Relaxed surfaces of NaBiO3 (R-3)

Miller indices refer to the conventional cell with roughly a = 5.6 Å, c = 16.0 Å. A slab's termination, or an adsorbate's site, needn't be the most stable one. Unless it was free, the lattice is the bulk crystal's, which may come from another functional.

A (01-12) slab (6 Bi, 6 Na and 18 O atoms), relaxed in r2SCAN+rVV10:
30
Lattice="5.5703 0 0 0 6.1443 0 0 0 25.7669" pbc="T T F"
O 5.073 3.356 7.241
O 3.857 0.482 7.747
Na 3.005 4.343 7.756
Bi 5.566 1.664 8.093
O 1.147 6.141 8.557
O 1.772 2.637 8.872
Bi 2.823 0.969 9.533
Na 0.063 4.369 9.652
O 4.623 1.984 9.934
O 3.451 5.146 10.123
O 2.085 0.931 11.489
O 0.971 4.153 11.801
Na 0.017 1.878 12.006
Bi 2.786 5.142 12.104
O 3.91 3.54 12.834
O 4.446 0.079 12.933
Bi 5.57 4.622 13.663
Na 2.768 1.741 13.761
O 1.814 5.61 13.965
O 0.7 2.688 14.278
O 4.904 4.618 15.644
O 3.732 1.635 15.833
Na 2.722 5.395 16.115
Bi 5.532 2.65 16.233
O 1.014 0.982 16.895
O 1.639 3.623 17.209
Bi 2.79 1.955 17.674
O 4.498 3.138 18.02
Na 5.35 5.421 18.011
O 3.282 0.263 18.526

A (01-12) slab (10 Bi, 10 Na and 30 O atoms), relaxed in r2SCAN+rVV10 with the first 20 atoms held:
50
Lattice="5.5703 0 0 0 6.1443 0 0 0 33.9877" pbc="T T F"
O 4.445 0.078 12.964
Bi 0 4.603 13.656
Na 2.785 1.76 13.796
O 1.807 5.604 13.97
O 0.682 2.655 14.246
O 4.889 4.584 15.631
O 3.763 1.635 15.907
Na 2.785 5.479 16.081
Bi 0 2.636 16.222
O 1.125 1.017 16.914
O 1.66 3.697 17.074
Bi 2.785 2.078 17.766
Na 0 5.379 17.907
O 4.592 3.079 18.08
O 3.467 0.13 18.357
O 2.103 2.059 19.741
O 0.978 5.254 20.018
Na 0 2.954 20.191
Bi 2.785 0.111 20.332
O 3.911 4.636 21.024
O 5.085 3.364 7.242
O 3.866 0.488 7.75
Na 3.008 4.35 7.758
Bi 0.005 1.669 8.092
O 1.156 0.002 8.561
O 1.781 2.643 8.874
Bi 2.833 0.977 9.537
Na 0.065 4.373 9.649
O 4.634 1.992 9.933
O 3.462 5.157 10.132
O 2.097 0.943 11.494
O 0.974 4.163 11.794
Na 0.02 1.865 12.005
Bi 2.787 5.152 12.11
O 3.907 3.539 12.819
O 4.448 1.174 21.169
Bi 5.568 5.706 21.878
Na 2.765 2.849 21.983
O 1.811 0.551 22.194
O 0.688 3.77 22.493
O 4.893 5.701 23.856
O 3.722 2.722 24.055
Na 2.72 0.34 24.339
Bi 5.523 3.736 24.451
O 1.004 2.07 25.114
O 1.629 4.711 25.427
Bi 2.78 3.044 25.895
Na 5.347 0.363 26.23
O 4.49 4.226 26.238
O 3.271 1.35 26.746
